Relaxed structures from a DFT study of interstitial Co inside the layer in free-standing monolayer 2H-WS2

They can include metastable forms and reference structures, such as a clean host or a free molecule. Learned potentials proposed many of the starting structures, and made any amorphous part.

A slab (CoS72W36, charge +2, net moment 1 μB), relaxed in HSE06:
109
Lattice="18.9535 0 0 -9.4768 16.4142 0 0 0 19" pbc="T T F"
S -7.658 15.365 7.815
S 0.085 1.838 7.872
S -1.599 4.748 7.898
S 4.567 15.427 7.899
S 7.927 15.424 7.873
S 3.218 1.831 7.95
S 6.344 1.828 7.986
S 9.463 1.829 7.999
S 12.594 1.837 7.999
S 15.749 1.851 7.979
S 1.601 4.598 7.967
S 4.754 4.572 7.989
S 7.897 4.567 7.998
S 11.038 4.571 8.004
S 14.184 4.591 7.999
S -3.178 7.344 8
S 0.016 7.342 7.995
S 3.169 7.309 7.993
S 6.32 7.295 7.996
S 9.471 7.293 7.998
S 12.626 7.306 7.999
S -4.72 10.023 7.992
S -1.571 10.037 7.998
S 1.577 10.033 7.996
S 4.732 10.017 7.993
S 7.895 10.013 7.989
S 11.067 10.008 7.986
S -6.251 12.699 7.966
S -3.127 12.749 7.989
S 3.127 12.732 7.995
S 6.297 12.73 7.968
S 9.501 12.714 7.951
S 0 12.758 7.998
S -4.645 15.48 7.966
S -1.562 15.492 7.992
S 1.529 15.497 8
Co 17.434 0.88 9.142
W -9.1 16.198 9.4
W 6.354 -0.001 9.548
W 4.758 2.735 9.537
W 1.625 2.754 9.484
W -1.617 3.097 9.517
W 0.005 5.51 9.539
W 3.166 5.483 9.546
W -6.298 10.913 9.548
W 6.312 10.933 9.546
W 9.488 10.927 9.537
W -7.835 13.627 9.499
W 7.905 13.632 9.485
W -4.702 13.658 9.538
W 4.709 13.657 9.539
W 5.988 16.268 9.518
W -6.241 16.388 9.499
W 9.456 0.004 9.564
W 7.896 2.745 9.56
W 11.031 2.743 9.562
W 14.159 2.769 9.559
W -3.18 5.524 9.556
W 6.321 5.477 9.558
W 9.465 5.479 9.563
W 12.617 5.491 9.562
W -1.578 8.227 9.562
W 1.595 8.223 9.559
W 4.744 8.205 9.56
W 7.896 8.203 9.558
W 11.048 8.205 9.56
W 14.202 8.225 9.564
W -3.147 10.939 9.56
W 0.004 10.942 9.564
W 3.154 10.923 9.559
W -1.569 13.672 9.56
W 1.564 13.669 9.562
W 3.104 16.408 9.556
S -0.041 1.777 10.901
S 7.918 15.562 10.902
S 15.767 1.841 11.03
S 3.165 1.815 11.065
S 6.321 1.825 11.113
S 9.46 1.83 11.127
S 12.603 1.837 11.12
S 1.587 4.545 11.082
S 4.74 4.556 11.106
S 7.89 4.566 11.124
S 11.039 4.57 11.123
S 14.188 4.583 11.12
S -3.174 7.335 11.125
S 0.018 7.32 11.114
S 3.167 7.294 11.119
S 6.32 7.295 11.122
S 9.469 7.3 11.124
S 12.622 7.308 11.127
S -4.731 10.035 11.126
S -1.574 10.036 11.128
S 1.582 10.031 11.128
S 4.744 10.026 11.119
S 7.902 10.033 11.106
S 11.058 10.03 11.113
S -6.286 12.734 11.093
S 3.147 12.741 11.114
S -3.147 12.761 11.119
S -0.001 12.761 11.128
S 6.335 12.769 11.083
S 9.489 12.768 11.065
S -7.752 15.42 11.117
S -4.693 15.493 11.093
S -1.578 15.495 11.126
S 1.538 15.497 11.125
S -1.583 4.705 11.184
S 4.612 15.435 11.185

A slab (CoS72W36, charge +1), relaxed in HSE06:
109
Lattice="18.9535 0 0 -9.4768 16.4142 0 0 0 19" pbc="T T F"
S 7.579 15.318 7.527
S 6.258 12.683 7.825
S 4.637 15.492 7.825
S 9.437 1.833 7.933
S 12.609 1.835 7.875
S 15.833 1.887 7.884
S 11.029 4.555 7.897
S 14.207 4.561 7.88
S -3.155 7.299 7.87
S 0.012 7.294 7.918
S 3.167 7.278 7.942
S 6.306 7.256 7.933
S 9.46 7.273 7.897
S 12.621 7.286 7.869
S -4.732 10.032 7.87
S -1.572 10.035 7.877
S 1.578 10.02 7.887
S 4.725 9.998 7.884
S 7.894 10.002 7.875
S 11.054 10.023 7.879
S 3.124 12.746 7.853
S -3.153 12.777 7.917
S -0.009 12.77 7.887
S 9.551 12.768 7.884
S -1.59 15.518 7.942
S 1.545 15.507 7.884
S 6.259 1.836 8.031
S 4.72 4.502 8.031
S 7.864 4.54 7.959
S -1.549 4.562 7.963
S 1.595 4.566 8.003
S -6.3 12.791 7.962
S -4.725 15.512 8.003
S 0.034 1.785 8.231
S 3.101 1.79 8.205
S -7.913 15.55 8.231
Co 8.987 16.131 8.882
W 7.854 13.673 9.303
W 6.291 16.379 9.304
W 12.61 0.005 9.426
W 14.201 2.728 9.431
W 12.624 5.47 9.438
W 15.774 5.498 9.447
W -1.585 8.223 9.444
W 11.05 8.197 9.438
W 14.208 8.203 9.422
W -3.148 10.93 9.444
W 0.004 10.945 9.443
W 3.156 10.944 9.437
W 6.31 10.918 9.426
W 9.464 10.934 9.431
W 12.649 10.912 9.447
W 1.579 13.675 9.437
W 4.71 13.662 9.387
W 9.487 0 9.48
W 7.892 2.734 9.536
W 11.049 2.738 9.46
W 0.008 5.527 9.533
W 6.314 5.468 9.536
W 9.47 5.467 9.476
W 1.582 8.228 9.475
W 4.743 8.216 9.48
W 7.896 8.2 9.46
W -4.686 13.658 9.532
W -1.56 13.67 9.475
W 4.728 2.729 9.647
W 17.331 2.8 9.58
W 3.168 5.508 9.558
W 11.091 13.608 9.58
W -3.122 16.403 9.557
W 1.547 2.93 9.734
W -6.165 16.289 9.734
W 0.795 0.459 10.493
S 8.017 15.571 10.737
S 6.32 12.786 10.929
S 4.757 15.494 10.929
S 12.637 1.816 11
S 15.752 1.769 10.987
S 11.065 4.562 11.017
S 14.196 4.555 10.993
S -3.181 7.321 10.995
S 9.484 7.301 11.017
S 12.633 7.293 10.991
S -0.021 7.372 11.044
S -4.727 9.999 10.995
S -1.574 10.034 11.003
S 7.892 10.035 11
S 11.044 10.016 10.993
S 1.583 10.059 11.013
S 4.739 10.058 11.01
S -3.102 12.71 11.044
S 0.027 12.755 11.013
S 3.17 12.773 10.985
S 9.409 12.757 10.987
S 1.603 15.489 11.01
S 6.361 1.813 11.141
S 9.507 1.818 11.051
S 4.751 4.601 11.141
S 7.92 4.572 11.076
S -1.651 4.68 11.063
S 6.328 7.324 11.051
S 3.17 7.37 11.063
S -6.249 12.644 11.063
S -1.509 15.474 11.063
S 1.592 4.781 11.192
S -4.539 15.402 11.192
S 3.111 1.796 11.252
S -0.091 2.315 11.473
S -7.516 15.177 11.473

A slab (CoS72W36, net moment 3 μB), relaxed in HSE06:
109
Lattice="18.9535 0 0 -9.4768 16.4142 0 0 0 19" pbc="T T F"
S 7.409 15.188 7.513
S 12.588 1.837 8.034
S 15.793 1.914 7.972
S 14.195 4.588 8.03
S -3.152 7.323 8.043
S 12.622 7.283 8.045
S -4.715 10.016 8.04
S 7.878 9.967 8.045
S 11.066 9.986 8.037
S 6.231 12.629 7.963
S 3.116 12.74 8.034
S 9.54 12.69 7.982
S 4.591 15.486 7.953
S 9.431 1.828 8.109
S 7.857 4.539 8.139
S -1.562 4.635 8.077
S 11.02 4.554 8.073
S 1.609 4.672 8.13
S 0.014 7.339 8.093
S 3.17 7.31 8.132
S 6.295 7.253 8.123
S 9.453 7.26 8.079
S -1.561 10.044 8.063
S 1.581 10.033 8.083
S 4.716 9.991 8.076
S -6.257 12.729 8.062
S -3.125 12.759 8.078
S 0 12.769 8.074
S -4.659 15.479 8.1
S -1.571 15.509 8.111
S 1.539 15.503 8.062
S 6.267 1.834 8.178
S 0.068 1.972 8.23
S 4.716 4.524 8.191
S -7.824 15.455 8.23
S 3.096 1.812 8.284
Co 9.005 16.204 8.383
W 15.744 0.002 9.364
W 7.868 13.608 9.39
W 4.722 13.665 9.536
W 12.615 0.002 9.586
W 11.042 2.735 9.631
W 14.198 2.744 9.562
W -1.632 2.837 9.647
W -3.181 5.512 9.601
W 12.622 5.468 9.608
W -1.586 8.237 9.628
W 7.891 8.185 9.644
W 11.05 8.184 9.613
W 14.21 8.201 9.6
W -3.144 10.928 9.621
W 3.16 10.949 9.631
W 6.306 10.911 9.601
W 9.469 10.903 9.574
W 12.658 10.898 9.6
W 0.008 10.953 9.638
W 11.103 13.54 9.641
W 1.583 13.68 9.622
W 7.881 2.727 9.705
W 3.166 5.531 9.729
W 6.304 5.46 9.715
W 9.465 5.459 9.658
W 0 5.557 9.681
W 1.581 8.244 9.669
W 4.743 8.22 9.678
W -4.684 13.642 9.657
W -1.557 13.669 9.651
W -3.124 16.395 9.701
W 0.01 16.413 9.659
W 4.703 2.719 9.767
W 1.535 3 9.805
W -6.157 16.264 9.762
W 0.789 0.508 10.221
S 8.158 15.635 10.628
S 15.766 1.76 11.072
S 14.205 4.548 11.147
S 9.411 12.748 11.087
S 6.355 12.812 11.067
S 4.816 15.516 11.052
S 9.499 1.818 11.225
S 12.654 1.823 11.152
S 11.067 4.555 11.192
S -1.648 4.654 11.195
S -3.181 7.316 11.171
S 6.327 7.311 11.241
S 9.485 7.293 11.199
S 12.634 7.286 11.166
S -0.028 7.374 11.224
S -4.731 10.002 11.168
S -1.578 10.043 11.193
S 7.902 10.032 11.167
S 11.048 10.014 11.152
S 1.586 10.071 11.211
S 4.748 10.068 11.204
S -6.267 12.66 11.191
S -3.12 12.72 11.205
S 0.027 12.768 11.201
S 3.194 12.794 11.16
S -1.527 15.478 11.233
S 1.617 15.5 11.189
S 3.04 1.753 11.3
S 6.321 1.803 11.285
S 4.73 4.569 11.299
S 7.909 4.558 11.253
S 1.571 4.777 11.343
S 3.167 7.373 11.256
S -4.595 15.404 11.303
S -7.646 15.229 11.421
S -0.114 2.213 11.487

A slab (CoS72W36, charge -1), relaxed in r2SCAN+rVV10:
109
Lattice="19.0199 0 0 -9.5099 16.4717 0 0 0 19" pbc="T T F"
S 0.104 2.242 7.728
S 7.648 15.267 7.753
S 15.81 1.853 7.922
S 12.645 1.821 8.028
S 14.255 4.612 8.028
S -1.589 4.757 7.959
S 4.606 15.47 7.963
S 3.218 1.822 8.058
S 6.353 1.829 8.093
S 9.496 1.825 8.082
S 4.771 4.588 8.101
S 7.925 4.578 8.102
S 11.086 4.581 8.075
S 1.634 4.67 8.06
S 3.182 7.347 8.112
S 6.341 7.32 8.119
S 9.508 7.319 8.104
S 12.677 7.336 8.085
S -3.175 7.379 8.075
S 0.014 7.387 8.083
S 4.741 10.044 8.115
S 7.923 10.044 8.107
S -4.75 10.076 8.099
S -1.586 10.088 8.103
S 1.577 10.073 8.112
S 11.102 10.053 8.1
S 6.291 12.724 8.068
S -6.316 12.791 8.097
S -3.166 12.808 8.105
S -0.017 12.803 8.103
S 3.125 12.769 8.085
S 9.541 12.768 8.07
S -7.858 15.509 8.074
S -4.729 15.543 8.093
S -1.591 15.546 8.095
S 1.536 15.532 8.073
Co 17.788 0.727 8.228
W -1.565 2.93 9.436
W 6.199 16.367 9.444
W 14.268 2.744 9.543
W 4.766 2.746 9.647
W 11.097 2.739 9.623
W 1.615 2.784 9.553
W -3.162 5.528 9.601
W -0.008 5.544 9.609
W 12.686 5.492 9.624
W 4.71 13.708 9.613
W 7.911 13.677 9.57
W -9.415 16.397 9.619
W 3.145 16.447 9.6
W -6.315 16.461 9.643
W 6.351 -0.002 9.658
W 7.931 2.744 9.658
W 3.186 5.516 9.661
W 6.348 5.489 9.673
W 9.516 5.486 9.658
W -4.758 8.247 9.654
W 4.757 8.234 9.687
W 7.93 8.227 9.676
W 11.099 8.228 9.662
W -1.585 8.26 9.657
W 1.589 8.253 9.675
W -6.333 10.971 9.664
W -3.17 10.986 9.672
W -0.007 10.986 9.677
W 3.159 10.971 9.676
W 6.327 10.953 9.667
W 9.516 10.966 9.657
W -7.901 13.702 9.651
W -4.744 13.719 9.667
W -1.588 13.725 9.67
W 1.566 13.716 9.656
W -0.01 16.469 9.65
S 15.907 1.802 10.981
S -0.014 1.854 11.024
S 7.891 15.551 11.045
S 12.721 1.827 11.144
S 14.288 4.542 11.145
S 3.145 1.844 11.174
S 6.343 1.831 11.219
S 9.529 1.831 11.208
S -1.584 4.601 11.162
S 1.571 4.569 11.166
S 4.756 4.567 11.225
S 7.939 4.568 11.227
S 11.119 4.56 11.196
S -3.173 7.319 11.203
S -0.005 7.327 11.217
S 3.166 7.322 11.244
S 6.348 7.313 11.244
S 9.522 7.308 11.23
S 12.69 7.302 11.211
S -4.754 10.061 11.23
S -1.591 10.069 11.237
S 1.577 10.072 11.245
S 4.75 10.066 11.246
S 7.93 10.064 11.231
S 11.098 10.058 11.226
S -6.332 12.795 11.225
S -3.169 12.813 11.237
S -0.004 12.817 11.236
S 3.163 12.815 11.218
S 6.337 12.822 11.175
S 9.49 12.819 11.187
S 4.736 15.546 11.163
S -4.742 15.561 11.218
S -1.582 15.561 11.226
S 1.586 15.562 11.201
S -7.84 15.508 11.272

A slab (CoS72W36, charge -1, net moment 2 μB), relaxed in HSE06:
109
Lattice="18.9535 0 0 -9.4768 16.4142 0 0 0 19" pbc="T T F"
Co -9.419 16.387 7.298
S -7.784 15.44 8.419
S 3.17 1.824 8.543
S -0.014 1.873 8.503
S 9.485 12.762 8.543
S 7.853 15.497 8.506
S 6.327 1.826 8.574
S 9.476 1.826 8.583
S 12.621 1.832 8.58
S 15.758 1.849 8.553
S -1.588 4.572 8.565
S 1.584 4.567 8.566
S 4.744 4.56 8.575
S 7.899 4.563 8.583
S 11.053 4.565 8.586
S 14.204 4.574 8.58
S -3.157 7.299 8.582
S 0.002 7.297 8.58
S 3.162 7.298 8.58
S 6.319 7.298 8.581
S 9.478 7.297 8.583
S 12.636 7.3 8.583
S -4.729 10.028 8.581
S -1.572 10.031 8.584
S 1.584 10.032 8.583
S 4.74 10.033 8.58
S 7.902 10.031 8.575
S 11.062 10.027 8.574
S -6.299 12.752 8.567
S -3.146 12.762 8.577
S 0.007 12.766 8.584
S 3.162 12.769 8.58
S 6.318 12.765 8.567
S -4.713 15.498 8.567
S -1.569 15.501 8.581
S 1.58 15.504 8.582
S 4.726 15.509 8.566
W 6.33 0.003 10.134
W 9.48 0.001 10.142
W 12.636 0.003 10.137
W 15.77 0.042 10.121
W 1.585 2.723 10.103
W 4.742 2.729 10.125
W 7.897 2.738 10.14
W 11.049 2.741 10.143
W 14.2 2.748 10.134
W 17.329 2.742 10.12
W -3.158 5.475 10.137
W 0 5.464 10.127
W 3.161 5.469 10.132
W 6.318 5.474 10.138
W 9.475 5.476 10.143
W 12.63 5.48 10.143
W -4.735 8.209 10.142
W -1.576 8.207 10.141
W 1.582 8.207 10.139
W 4.741 8.209 10.139
W 7.898 8.21 10.138
W 11.057 8.211 10.14
W -6.312 10.936 10.134
W -3.153 10.943 10.14
W 0.007 10.943 10.142
W 3.164 10.946 10.139
W 6.324 10.947 10.132
W 9.487 10.948 10.126
W -7.889 13.704 10.102
W -4.728 13.676 10.126
W -1.574 13.678 10.14
W 1.585 13.681 10.141
W 4.748 13.688 10.127
W 7.916 13.686 10.104
W -9.375 16.36 10.077
W -6.334 16.399 10.102
S -0.012 1.782 11.632
S 7.932 15.54 11.632
S 3.15 1.811 11.67
S 6.313 1.825 11.692
S 9.473 1.826 11.701
S 12.631 1.83 11.697
S 15.779 1.837 11.686
S -1.579 4.55 11.689
S 1.578 4.536 11.677
S 4.735 4.55 11.688
S 7.894 4.562 11.699
S 11.053 4.565 11.702
S 14.211 4.566 11.697
S -3.155 7.295 11.699
S 0.004 7.285 11.693
S 3.161 7.291 11.694
S 6.319 7.298 11.697
S 9.476 7.302 11.699
S 12.635 7.303 11.701
S -4.735 10.034 11.698
S -1.574 10.03 11.699
S 1.587 10.03 11.698
S 4.747 10.037 11.695
S 7.907 10.043 11.688
S 11.056 10.04 11.693
S -6.322 12.776 11.676
S -3.158 12.769 11.695
S 0.006 12.768 11.699
S 3.173 12.773 11.693
S 6.341 12.785 11.677
S 9.487 12.786 11.67
S -7.882 15.496 11.697
S -4.746 15.507 11.675
S -1.577 15.503 11.698
S 1.585 15.504 11.699
S 4.75 15.512 11.689

A slab (CoS72W36, charge -2, net moment 1 μB), relaxed in r2SCAN+rVV10:
109
Lattice="19.0199 0 0 -9.5099 16.4717 0 0 0 19" pbc="T T F"
S 0.09 2.282 7.706
S 7.705 15.293 7.827
S 15.816 1.846 7.941
S -1.594 4.784 7.968
S 4.63 15.47 7.99
S 3.205 1.819 8.058
S 6.351 1.827 8.1
S 9.501 1.825 8.099
S 12.653 1.821 8.05
S 4.768 4.592 8.11
S 7.926 4.578 8.119
S 11.091 4.58 8.099
S 14.256 4.615 8.054
S 1.627 4.692 8.063
S 6.341 7.323 8.145
S 9.51 7.316 8.138
S 12.68 7.338 8.121
S -3.177 7.387 8.104
S 0.012 7.402 8.104
S 3.181 7.353 8.132
S 4.744 10.047 8.141
S 7.927 10.043 8.143
S -4.749 10.075 8.134
S -1.588 10.093 8.131
S 1.581 10.079 8.136
S 11.102 10.051 8.142
S 6.307 12.73 8.107
S -6.317 12.775 8.132
S -3.167 12.806 8.132
S -0.013 12.802 8.127
S 3.135 12.773 8.112
S 9.545 12.757 8.123
S -7.86 15.465 8.07
S -4.737 15.533 8.108
S -1.589 15.543 8.109
S 1.544 15.535 8.093
Co 17.797 0.786 8.264
W -1.564 2.96 9.44
W 1.606 2.799 9.54
W 6.214 16.367 9.483
W 4.759 2.744 9.648
W 11.099 2.739 9.644
W 14.274 2.746 9.566
W -3.158 5.534 9.626
W -0.013 5.555 9.622
W 4.719 13.71 9.644
W 7.909 13.687 9.626
W 9.562 16.245 9.631
W 3.157 16.445 9.621
W -6.338 16.456 9.642
W 7.929 2.743 9.67
W 3.18 5.515 9.672
W 6.344 5.483 9.688
W 9.517 5.474 9.682
W 12.687 5.488 9.653
W -4.752 8.248 9.688
W 4.751 8.236 9.71
W 7.929 8.225 9.707
W 11.101 8.226 9.699
W -1.585 8.268 9.684
W 1.59 8.26 9.697
W 6.329 10.944 9.7
W -6.327 10.96 9.705
W -3.168 10.986 9.702
W -0.004 10.986 9.701
W 3.16 10.974 9.701
W 9.514 10.954 9.701
W -7.882 13.698 9.697
W -4.747 13.715 9.692
W -1.586 13.729 9.689
W 1.57 13.722 9.677
W -3.163 16.468 9.666
W -0.01 16.47 9.665
S -0.023 1.802 10.966
S 15.925 1.814 10.998
S 7.862 15.528 11.13
S 3.126 1.846 11.162
S 6.331 1.83 11.223
S 9.525 1.829 11.222
S 12.726 1.827 11.165
S 14.292 4.54 11.171
S -1.578 4.607 11.184
S 1.563 4.564 11.171
S 4.748 4.559 11.232
S 7.931 4.56 11.244
S 11.12 4.553 11.221
S -3.167 7.32 11.234
S -0.002 7.331 11.238
S 12.694 7.296 11.243
S 3.164 12.819 11.242
S 6.331 12.81 11.214
S 9.499 12.805 11.233
S 4.74 15.548 11.193
S -4.756 15.573 11.222
S -1.585 15.566 11.239
S 1.588 15.569 11.218
S 3.163 7.317 11.263
S 6.341 7.304 11.264
S 9.519 7.296 11.257
S 11.1 10.049 11.267
S -4.745 10.058 11.268
S -1.586 10.074 11.266
S 1.579 10.075 11.27
S 4.745 10.061 11.273
S 7.925 10.053 11.268
S -6.318 12.789 11.267
S -3.165 12.82 11.261
S -0.002 12.822 11.256
S -7.838 15.52 11.294

A slab (CoS72W36, net moment 1 μB), relaxed in r2SCAN+rVV10:
109
Lattice="19.0199 0 0 -9.5099 16.4717 0 0 0 19" pbc="T T F"
Co 9.506 16.409 7.436
S 3.187 1.835 8.414
S 6.35 1.831 8.432
S 9.51 1.83 8.437
S 12.67 1.831 8.432
S 15.834 1.834 8.414
S 0.002 1.89 8.363
S -1.593 4.581 8.428
S 1.594 4.581 8.428
S 4.761 4.581 8.431
S 7.928 4.577 8.436
S 11.093 4.577 8.436
S 14.26 4.581 8.431
S -3.17 7.322 8.434
S 0 7.32 8.433
S 3.171 7.323 8.434
S 6.341 7.322 8.434
S 9.51 7.322 8.434
S 12.68 7.322 8.434
S -4.75 10.063 8.433
S -1.583 10.064 8.436
S 1.584 10.064 8.436
S 4.751 10.063 8.434
S 7.922 10.065 8.428
S 11.098 10.065 8.428
S -6.33 12.801 8.426
S -3.164 12.808 8.434
S 0 12.808 8.437
S 3.164 12.808 8.434
S 6.329 12.801 8.426
S 9.51 12.812 8.411
S -7.845 15.531 8.352
S 7.845 15.528 8.351
S -4.735 15.556 8.426
S -1.579 15.555 8.436
S 1.58 15.554 8.437
S 4.734 15.555 8.427
W 3.187 0.011 9.979
W 6.347 0 9.997
W 9.51 0 10.001
W 12.673 0 9.997
W 15.834 0.009 9.979
W 1.608 2.739 9.981
W 4.762 2.747 9.988
W 7.928 2.747 9.999
W 11.093 2.747 9.999
W 14.259 2.746 9.989
W 17.413 2.739 9.981
W -3.172 5.492 9.995
W 0 5.484 9.989
W 3.173 5.492 9.995
W 6.343 5.493 9.997
W 9.51 5.493 9.998
W 12.678 5.493 9.997
W -4.754 8.236 9.997
W -1.585 8.233 9.998
W 1.585 8.233 9.998
W 4.755 8.236 9.998
W 7.926 8.238 9.995
W 11.095 8.238 9.995
W -6.337 10.979 9.993
W -3.168 10.979 9.998
W 0 10.978 10
W 3.168 10.979 9.998
W 6.337 10.979 9.994
W 9.51 10.985 9.983
W -7.925 13.725 9.974
W -4.751 13.726 9.99
W -1.583 13.725 10
W 1.583 13.725 10
W 4.751 13.726 9.991
W 7.923 13.724 9.974
W 9.509 16.45 9.976
S 0.001 1.812 11.518
S 3.175 1.831 11.548
S 15.847 1.831 11.548
S -6.342 12.816 11.549
S 6.342 12.816 11.55
S 9.51 12.82 11.541
S -7.926 15.565 11.528
S 7.927 15.564 11.529
S 6.341 1.832 11.559
S 9.51 1.832 11.563
S 12.68 1.832 11.559
S -1.585 4.565 11.55
S 1.585 4.566 11.55
S 4.757 4.574 11.557
S 7.926 4.578 11.561
S 11.095 4.578 11.561
S 14.264 4.574 11.557
S -3.17 7.318 11.56
S 0 7.312 11.557
S 3.17 7.318 11.56
S 6.342 7.323 11.56
S 9.511 7.325 11.559
S 12.679 7.323 11.56
S -4.755 10.066 11.56
S -1.585 10.063 11.562
S 1.585 10.062 11.562
S 4.756 10.066 11.56
S 7.929 10.073 11.553
S 11.092 10.073 11.553
S -3.172 12.811 11.559
S 0 12.808 11.563
S 3.172 12.811 11.56
S -4.754 15.557 11.553
S -1.584 15.555 11.563
S 1.584 15.555 11.564
S 4.755 15.556 11.554

A slab (CoS72W36, net moment 1 μB), relaxed in HSE06:
109
Lattice="18.9535 0 0 -9.4768 16.4142 0 0 0 19" pbc="T T F"
Co 9.472 16.316 7.411
S 3.178 1.831 8.447
S 15.777 1.83 8.446
S 0.001 1.878 8.41
S 9.477 12.766 8.442
S -7.808 15.469 8.38
S 7.806 15.467 8.378
S 6.329 1.826 8.466
S 9.477 1.824 8.472
S 12.626 1.825 8.466
S -1.587 4.567 8.461
S 1.589 4.567 8.461
S 4.745 4.567 8.466
S 7.9 4.562 8.471
S 11.054 4.562 8.47
S 14.21 4.567 8.465
S -3.159 7.298 8.469
S 0.001 7.296 8.468
S 3.16 7.298 8.469
S 6.319 7.297 8.469
S 9.477 7.297 8.469
S 12.636 7.297 8.469
S -4.733 10.028 8.468
S -1.577 10.029 8.471
S 1.578 10.029 8.471
S 4.734 10.028 8.468
S 7.894 10.029 8.462
S 11.061 10.029 8.462
S -6.304 12.755 8.457
S -3.151 12.764 8.468
S 0 12.764 8.472
S 3.152 12.763 8.468
S 6.305 12.754 8.456
S -4.716 15.502 8.458
S -1.573 15.501 8.47
S 1.574 15.501 8.47
S 4.716 15.502 8.457
W 3.178 0.01 10.006
W 6.325 0.001 10.025
W 9.477 0.001 10.031
W 12.629 0.001 10.025
W 15.776 0.009 10.005
W 1.603 2.731 10.008
W 4.746 2.738 10.018
W 7.9 2.738 10.029
W 11.054 2.738 10.029
W 14.209 2.738 10.017
W 17.353 2.731 10.008
W -3.161 5.473 10.024
W 0.001 5.466 10.019
W 3.162 5.473 10.025
W 6.321 5.475 10.028
W 9.477 5.475 10.029
W 12.634 5.474 10.027
W -4.737 8.208 10.028
W -1.579 8.205 10.028
W 1.58 8.205 10.028
W 4.739 8.208 10.028
W 7.898 8.21 10.025
W 11.056 8.21 10.025
W -6.314 10.942 10.022
W -3.157 10.942 10.028
W 0 10.941 10.031
W 3.158 10.942 10.028
W 6.315 10.942 10.022
W 9.477 10.947 10.011
W -7.894 13.678 9.998
W -4.734 13.679 10.018
W -1.577 13.678 10.03
W 1.578 13.678 10.029
W 4.735 13.679 10.018
W 7.894 13.677 9.997
W 9.477 16.389 9.989
S 0.001 1.801 11.537
S -7.901 15.513 11.545
S 7.902 15.513 11.544
S 3.163 1.825 11.571
S 6.319 1.826 11.584
S 9.477 1.826 11.588
S 12.636 1.826 11.583
S 15.792 1.825 11.57
S -1.579 4.548 11.574
S 1.58 4.549 11.574
S 4.74 4.559 11.582
S 7.899 4.563 11.587
S 11.056 4.563 11.587
S 14.215 4.558 11.582
S -3.158 7.293 11.586
S 0.001 7.286 11.583
S 3.16 7.293 11.586
S 6.32 7.299 11.586
S 9.478 7.301 11.585
S 12.635 7.299 11.585
S -4.739 10.032 11.585
S -1.579 10.028 11.588
S 1.58 10.028 11.588
S 4.74 10.032 11.585
S 7.902 10.04 11.577
S 11.053 10.04 11.577
S -6.322 12.773 11.571
S -3.161 12.768 11.584
S 0 12.765 11.589
S 3.162 12.768 11.584
S 6.322 12.773 11.571
S 9.477 12.778 11.56
S -4.738 15.504 11.577
S -1.579 15.502 11.588
S 1.58 15.502 11.588
S 4.739 15.504 11.577

A slab (CoS72W36, charge +2, net moment 1 μB), relaxed in HSE06:
109
Lattice="18.9535 0 0 -9.4768 16.4142 0 0 0 19" pbc="T T F"
S 7.442 15.24 7.529
S 15.8 1.907 7.935
S 6.232 12.641 7.901
S 9.552 12.73 7.934
S 4.587 15.49 7.902
S 9.428 1.832 8.049
S 12.585 1.84 7.975
S -1.565 4.611 8.033
S 11.016 4.554 8.007
S 14.19 4.58 7.97
S 6.3 7.248 8.049
S -3.157 7.316 7.969
S 0.015 7.318 8.019
S 9.453 7.262 8.007
S 12.616 7.283 7.972
S -4.72 10.022 7.969
S -1.563 10.04 7.987
S 1.582 10.026 8.003
S 4.721 9.989 7.998
S 7.886 9.979 7.974
S 11.062 9.998 7.969
S 3.115 12.741 7.962
S -6.266 12.752 8.033
S -3.132 12.768 8.019
S -0.003 12.771 8.003
S 1.535 15.507 7.998
S 6.262 1.838 8.134
S 4.723 4.503 8.134
S 7.857 4.536 8.075
S 1.605 4.614 8.078
S 3.172 7.289 8.054
S -4.678 15.496 8.078
S -1.578 15.516 8.054
S 3.104 1.792 8.258
S 0.033 1.878 8.284
S -7.833 15.504 8.283
Co 9.013 16.146 8.564
W 7.856 13.641 9.333
W 6.265 16.397 9.334
W 12.607 0.009 9.529
W 14.193 2.741 9.512
W 12.617 5.472 9.543
W 15.763 5.512 9.539
W 11.047 8.189 9.542
W 14.205 8.201 9.526
W 6.312 10.912 9.528
W 9.471 10.92 9.51
W 12.655 10.895 9.538
W 4.714 13.664 9.476
W 9.486 0.002 9.6
W 11.04 2.739 9.572
W 17.308 2.84 9.636
W 0.002 5.54 9.618
W 9.463 5.463 9.592
W -1.586 8.229 9.551
W 1.584 8.233 9.589
W 4.745 8.214 9.599
W 7.892 8.19 9.572
W -3.143 10.926 9.551
W 0.009 10.948 9.56
W 3.16 10.945 9.553
W -4.678 13.645 9.618
W 11.114 13.569 9.635
W -1.555 13.669 9.589
W 1.583 13.678 9.554
W 4.706 2.717 9.733
W 7.883 2.732 9.653
W 3.169 5.512 9.66
W 6.308 5.461 9.652
W -3.119 16.403 9.66
W 1.544 2.953 9.773
W -6.147 16.274 9.773
W 0.772 0.446 10.421
S 8.092 15.614 10.688
S 15.754 1.771 11.042
S 6.347 12.808 11.005
S 9.411 12.756 11.041
S 4.789 15.506 11.005
S 12.644 1.825 11.1
S 11.063 4.562 11.131
S 14.194 4.557 11.089
S -1.658 4.688 11.147
S -3.184 7.323 11.1
S 9.483 7.299 11.13
S 12.63 7.292 11.098
S -0.023 7.371 11.149
S -4.727 9.995 11.1
S -1.574 10.034 11.117
S 7.903 10.036 11.099
S 11.043 10.013 11.088
S 1.588 10.061 11.131
S 4.748 10.062 11.126
S -6.246 12.634 11.146
S -3.105 12.708 11.149
S 0.031 12.758 11.132
S 3.186 12.782 11.094
S 1.612 15.495 11.127
S 6.334 1.81 11.246
S 9.501 1.82 11.17
S 4.734 4.58 11.245
S 7.913 4.568 11.195
S 6.327 7.318 11.17
S 3.168 7.365 11.178
S -1.514 15.475 11.179
S 3.025 1.746 11.312
S 1.581 4.77 11.275
S -4.555 15.398 11.275
S -0.108 2.278 11.471
S -7.558 15.181 11.471
